Relaxed structures: P63/mmc C(0001) on R-3c Al2O3(0001)

4 cells of C(0001) on 1 of Al2O3(0001), with [2-1-10] along [1-210]; the film is strained by −3.3% and −3.3% in the plane and −1.1% along its normal. The learned potential PET-MAD placed the film on the substrate, for up to three pairs of terminations. DFT then relaxed up to 6 Å on each side of the interface, with the rest of the substrate held and the rest of the film rigid, and the same atoms of each slab alone.

The interface (Al16C32O24), relaxed in r2SCAN+rVV10:
72
Lattice="4.7491 0 0 -2.3745 4.1128 0 0 0 43.2" pbc="T T F"
Al 0.001 2.742 7.232
O 3.249 0.062 7.425
O 0.804 1.268 7.425
O 3.071 2.781 7.424
Al 2.375 1.37 8.307
Al 0 0 8.571
O 1.637 0.089 9.572
O 3.853 1.371 9.572
O 1.634 2.649 9.571
Al 0 2.741 10.446
Al 2.374 1.371 10.903
O 0.727 1.482 11.749
O -1.454 2.742 11.749
O 0.727 4.001 11.749
Al 0 0 12.587
Al 0 2.742 13.069
O 1.454 0 13.907
O -0.727 1.26 13.907
O 1.647 2.853 13.907
Al 2.374 1.371 14.745
Al 0 0 15.228
O 3.102 0.111 16.066
O 0.92 1.371 16.066
O 3.102 2.631 16.066
Al 0 2.742 16.904
Al 2.374 1.371 17.387
O -0.727 1.482 18.225
O 1.454 2.742 18.225
O -0.727 4.001 18.225
Al 0 0 19.07
Al 0 2.742 19.531
O 3.274 0.001 20.403
O 0.739 1.278 20.403
O 3.112 2.835 20.403
Al 2.375 1.372 21.403
Al 0.001 0.001 21.667
O 1.571 0.103 22.553
O 3.876 1.31 22.554
O 1.678 2.703 22.554
Al 0.001 2.743 22.762
C 1.227 0.711 25.626
C 3.599 0.71 25.627
C 0.041 1.391 25.62
C 2.415 1.395 25.628
C 0.038 2.766 25.6
C 2.414 2.766 25.627
C -1.149 3.452 25.62
C 1.23 3.452 25.621
C 0.06 0.054 28.958
C 2.435 0.054 28.957
C 1.25 0.738 28.958
C 3.624 0.739 28.958
C -1.127 2.111 28.957
C 1.248 2.11 28.957
C 0.063 2.795 28.957
C 2.437 2.796 28.958
C 1.283 0.134 32.294
C 3.658 0.134 32.294
C 0.096 0.819 32.293
C 2.47 0.819 32.293
C 0.096 2.19 32.294
C 2.47 2.19 32.294
C -1.092 2.876 32.293
C 1.283 2.876 32.293
C 1.264 0.125 35.816
C 3.639 0.125 35.816
C 1.264 1.496 35.815
C 3.639 1.496 35.815
C 0.077 2.181 35.816
C 2.451 2.181 35.816
C 0.077 3.553 35.815
C 2.451 3.553 35.815

The strained slab of P63/mmc C(0001) alone (C32), relaxed in r2SCAN+rVV10:
32
Lattice="4.7491 0 0 -2.3745 4.1128 0 0 0 24" pbc="T T F"
C 1.288 0.108 6.85
C 3.663 0.108 6.85
C 0.103 0.793 6.85
C 2.477 0.792 6.85
C 0.101 2.165 6.85
C 2.475 2.164 6.85
C -1.085 2.849 6.85
C 1.29 2.849 6.85
C 1.314 0.115 10.285
C 3.688 0.115 10.285
C 1.311 1.487 10.285
C 3.686 1.487 10.285
C 0.126 2.172 10.285
C 2.501 2.172 10.285
C 0.124 3.544 10.285
C 2.499 3.544 10.285
C 1.346 0.097 13.732
C 3.72 0.097 13.732
C 0.158 0.782 13.732
C 2.533 0.782 13.732
C 0.159 2.153 13.732
C 2.533 2.153 13.732
C -1.029 2.839 13.732
C 1.346 2.839 13.732
C 1.327 0.088 17.255
C 3.701 0.088 17.255
C 1.327 1.459 17.254
C 3.701 1.459 17.254
C 0.14 2.144 17.255
C 2.514 2.144 17.255
C 0.139 3.515 17.254
C 2.514 3.515 17.254
